Relaxed structures: Ti10Ga6C

The amount of Ta in Ti10Ga6C was varied, by putting it in place of one Ti atom (site 1 of 3) in cells of 51, 34 and 17 atoms. In each cell the atoms and the lattice relaxed.

Ti10Ga6C (P-31m), relaxed in AM05 (VASP):
{"group": "P-31m", "cell": {"a": 7.546, "c": 5.217}, "sites": [["C", "1a", 0, 0, 0], ["Ga", "6k", 0, 0.3985, 0.7456], ["Ti", "2c", "1/3", "2/3", 0], ["Ti", "2d", "1/3", "2/3", 0.5], ["Ti", "6k", 0, 0.2304, 0.2401]]}

Ti10Ga6C (P-31m), relaxed in r2SCAN+SOC (our DFT code):
{"group": "P-31m", "cell": {"a": 7.582, "c": 5.291}, "sites": [["C", "1a", 0, 0, 0], ["Ga", "6k", 0, 0.3986, 0.7451], ["Ti", "2c", "1/3", "2/3", 0], ["Ti", "2d", "1/3", "2/3", 0.5], ["Ti", "6k", 0, 0.2308, 0.2384]]}

Ta substituting for Ti (site 1 of 3) in Ti10Ga6C (P-31m), 3.33% Ta, relaxed in r2SCAN (our DFT code):
{"group": "R32", "cell": {"a": 13.138, "c": 15.886}, "sites": [["C", "9e", 0, 0.6674, 0.5], ["Ga", "18f", 0.0674, 0.2004, 0.2518], ["Ga", "18f", 0.0679, 0.2005, 0.918], ["Ga", "18f", 0.0683, 0.202, 0.586], ["Ta", "3b", 0, 0, 0.5], ["Ti", "3a", 0, 0, 0], ["Ti", "6c", 0, 0, 0.1664], ["Ti", "6c", 0, 0, 0.3334], ["Ti", "9d", 0, 0.3328, 0], ["Ti", "9e", 0, 0.3337, 0.5], ["Ti", "18f", 0.0764, 0.8202, 0.7537], ["Ti", "18f", 0.0768, 0.8207, 0.0877], ["Ti", "18f", 0.0775, 0.8223, 0.4215]]}

Ta substituting for Ti (site 1 of 3) in Ti10Ga6C (P-31m), 3.33% Ta, relaxed in PBEsol (our DFT code):
{"group": "R32", "cell": {"a": 13.076, "c": 15.676}, "sites": [["C", "9d", 0, 0.6673, 0], ["Ga", "18f", 0.0678, 0.2006, 0.7515], ["Ga", "18f", 0.0681, 0.2008, 0.4181], ["Ga", "18f", 0.0687, 0.2022, 0.0863], ["Ta", "3a", 0, 0, 0], ["Ti", "3b", 0, 0, 0.5], ["Ti", "6c", 0, 0, 0.167], ["Ti", "6c", 0, 0, 0.334], ["Ti", "9d", 0, 0.3335, 0], ["Ti", "9e", 0, 0.3331, 0.5], ["Ti", "18f", 0.0763, 0.8199, 0.2535], ["Ti", "18f", 0.0765, 0.8203, 0.5871], ["Ti", "18f", 0.0772, 0.8219, 0.9211]]}

Ta substituting for Ti (site 1 of 3) in Ti10Ga6C (P-31m), 3.33% Ta, relaxed in r2SCAN+SOC (our DFT code):
{"group": "R32", "cell": {"a": 13.135, "c": 15.891}, "sites": [["C", "9e", 0, 0.6674, 0.5], ["Ga", "18f", 0.0674, 0.2005, 0.2518], ["Ga", "18f", 0.0679, 0.2005, 0.918], ["Ga", "18f", 0.0683, 0.2019, 0.5861], ["Ta", "3b", 0, 0, 0.5], ["Ti", "3a", 0, 0, 0], ["Ti", "6c", 0, 0, 0.1665], ["Ti", "6c", 0, 0, 0.3333], ["Ti", "9d", 0, 0.3327, 0], ["Ti", "9e", 0, 0.3337, 0.5], ["Ti", "18f", 0.0763, 0.8202, 0.7537], ["Ti", "18f", 0.0768, 0.8207, 0.0877], ["Ti", "18f", 0.0775, 0.8224, 0.4216]]}

Ta substituting for Ti (site 1 of 3) in Ti10Ga6C (P-31m), 3.33% Ta, relaxed in HSE06 (our DFT code):
{"group": "R32", "cell": {"a": 13.101, "c": 15.91}, "sites": [["C", "9e", 0, 0.6675, 0.5], ["Ga", "18f", 0.0673, 0.2005, 0.2514], ["Ga", "18f", 0.068, 0.2009, 0.918], ["Ga", "18f", 0.0687, 0.2019, 0.5866], ["Ta", "3b", 0, 0, 0.5], ["Ti", "3a", 0, 0, 0], ["Ti", "6c", 0, 0, 0.1661], ["Ti", "6c", 0, 0, 0.3328], ["Ti", "9d", 0, 0.3332, 0], ["Ti", "9e", 0, 0.3327, 0.5], ["Ti", "18f", 0.0757, 0.8192, 0.7537], ["Ti", "18f", 0.0763, 0.8197, 0.0882], ["Ti", "18f", 0.0774, 0.8219, 0.422]]}

Ta substituting for Ti (site 1 of 3) in Ti10Ga6C (P-31m), 5% Ta, relaxed in r2SCAN (our DFT code):
{"group": "P312", "cell": {"a": 7.584, "c": 10.601}, "sites": [["C", "1a", 0, 0, 0], ["C", "1b", 0, 0, 0.5], ["Ga", "6l", 0.0002, 0.3988, 0.3727], ["Ga", "6l", 0.3987, 0.0026, 0.8709], ["Ta", "1c", "1/3", "2/3", 0], ["Ti", "1d", "1/3", "2/3", 0.5], ["Ti", "1e", "2/3", "1/3", 0], ["Ti", "1f", "2/3", "1/3", 0.5], ["Ti", "2h", "1/3", "2/3", 0.2496], ["Ti", "2i", "2/3", "1/3", 0.2508], ["Ti", "6l", 0.0001, 0.2311, 0.6189], ["Ti", "6l", 0.0019, 0.2335, 0.1178]]}

Ta substituting for Ti (site 1 of 3) in Ti10Ga6C (P-31m), 5% Ta, relaxed in PBEsol (our DFT code):
{"group": "P312", "cell": {"a": 7.546, "c": 10.473}, "sites": [["C", "1a", 0, 0, 0], ["C", "1b", 0, 0, 0.5], ["Ga", "6l", 0.0004, 0.3985, 0.3728], ["Ga", "6l", 0.3985, 0.003, 0.8708], ["Ta", "1c", "1/3", "2/3", 0], ["Ti", "1d", "1/3", "2/3", 0.5], ["Ti", "1e", "2/3", "1/3", 0], ["Ti", "1f", "2/3", "1/3", 0.5], ["Ti", "2h", "1/3", "2/3", 0.2497], ["Ti", "2i", "2/3", "1/3", 0.2513], ["Ti", "6l", 0, 0.2306, 0.6196], ["Ti", "6l", 0.0019, 0.2331, 0.1184]]}

Ta substituting for Ti (site 1 of 3) in Ti10Ga6C (P-31m), 5% Ta, relaxed in r2SCAN+SOC (our DFT code):
{"group": "P312", "cell": {"a": 7.584, "c": 10.601}, "sites": [["C", "1a", 0, 0, 0], ["C", "1b", 0, 0, 0.5], ["Ga", "6l", 0.0002, 0.3987, 0.3726], ["Ga", "6l", 0.3987, 0.0026, 0.871], ["Ta", "1c", "1/3", "2/3", 0], ["Ti", "1d", "1/3", "2/3", 0.5], ["Ti", "1e", "2/3", "1/3", 0], ["Ti", "1f", "2/3", "1/3", 0.5], ["Ti", "2h", "1/3", "2/3", 0.2497], ["Ti", "2i", "2/3", "1/3", 0.2507], ["Ti", "6l", 0.0001, 0.2311, 0.619], ["Ti", "6l", 0.0018, 0.2335, 0.1178]]}

Ta substituting for Ti (site 1 of 3) in Ti10Ga6C (P-31m), 5% Ta, relaxed in HSE06 (our DFT code):
{"group": "P312", "cell": {"a": 7.561, "c": 10.622}, "sites": [["C", "1a", 0, 0, 0], ["C", "1b", 0, 0, 0.5], ["Ga", "6l", 0.3982, 0.0025, 0.8705], ["Ga", "6l", 0.3985, 0.0001, 0.3727], ["Ta", "1c", "1/3", "2/3", 0], ["Ti", "1d", "1/3", "2/3", 0.5], ["Ti", "1e", "2/3", "1/3", 0], ["Ti", "1f", "2/3", "1/3", 0.5], ["Ti", "2h", "1/3", "2/3", 0.2503], ["Ti", "2i", "2/3", "1/3", 0.2504], ["Ti", "6l", 0.0001, 0.2301, 0.6183], ["Ti", "6l", 0.0019, 0.2328, 0.1169]]}

Ta substituting for Ti (site 1 of 3) in Ti10Ga6C (P-31m), 10% Ta, relaxed in r2SCAN (our DFT code):
{"group": "P312", "cell": {"a": 7.587, "c": 5.309}, "sites": [["C", "1a", 0, 0, 0], ["Ga", "6l", 0.0023, 0.3986, 0.2581], ["Ta", "1e", "2/3", "1/3", 0], ["Ti", "1c", "1/3", "2/3", 0], ["Ti", "1d", "1/3", "2/3", 0.5], ["Ti", "1f", "2/3", "1/3", 0.5], ["Ti", "6l", 0.2338, 0.0019, 0.7649]]}

Ta substituting for Ti (site 1 of 3) in Ti10Ga6C (P-31m), 10% Ta, relaxed in PBEsol (our DFT code):
{"group": "P312", "cell": {"a": 7.548, "c": 5.25}, "sites": [["C", "1a", 0, 0, 0], ["Ga", "6l", 0.3982, 0.0026, 0.7416], ["Ta", "1c", "1/3", "2/3", 0], ["Ti", "1d", "1/3", "2/3", 0.5], ["Ti", "1e", "2/3", "1/3", 0], ["Ti", "1f", "2/3", "1/3", 0.5], ["Ti", "6l", 0.0019, 0.2335, 0.2358]]}

Ta substituting for Ti (site 1 of 3) in Ti10Ga6C (P-31m), 10% Ta, relaxed in AM05 (VASP):
{"group": "P312", "cell": {"a": 7.548, "c": 5.244}, "sites": [["C", "1a", 0, 0, 0], ["Ga", "6l", 0.3984, 0.0025, 0.7419], ["Ta", "1c", "1/3", "2/3", 0], ["Ti", "1d", "1/3", "2/3", 0.5], ["Ti", "1e", "2/3", "1/3", 0], ["Ti", "1f", "2/3", "1/3", 0.5], ["Ti", "6l", 0.0019, 0.2337, 0.2362]]}

Ta substituting for Ti (site 1 of 3) in Ti10Ga6C (P-31m), 10% Ta, relaxed in r2SCAN+SOC (our DFT code):
{"group": "P312", "cell": {"a": 7.586, "c": 5.309}, "sites": [["C", "1a", 0, 0, 0], ["Ga", "6l", 0.3986, 0.0023, 0.7419], ["Ta", "1c", "1/3", "2/3", 0], ["Ti", "1d", "1/3", "2/3", 0.5], ["Ti", "1e", "2/3", "1/3", 0], ["Ti", "1f", "2/3", "1/3", 0.5], ["Ti", "6l", 0.0019, 0.2338, 0.2351]]}

Ta substituting for Ti (site 1 of 3) in Ti10Ga6C (P-31m), 10% Ta, relaxed in HSE06 (our DFT code):
{"group": "P312", "cell": {"a": 7.566, "c": 5.319}, "sites": [["C", "1a", 0, 0, 0], ["Ga", "6l", 0.3983, 0.0025, 0.7412], ["Ta", "1c", "1/3", "2/3", 0], ["Ti", "1d", "1/3", "2/3", 0.5], ["Ti", "1e", "2/3", "1/3", 0], ["Ti", "1f", "2/3", "1/3", 0.5], ["Ti", "6l", 0.002, 0.2328, 0.234]]}
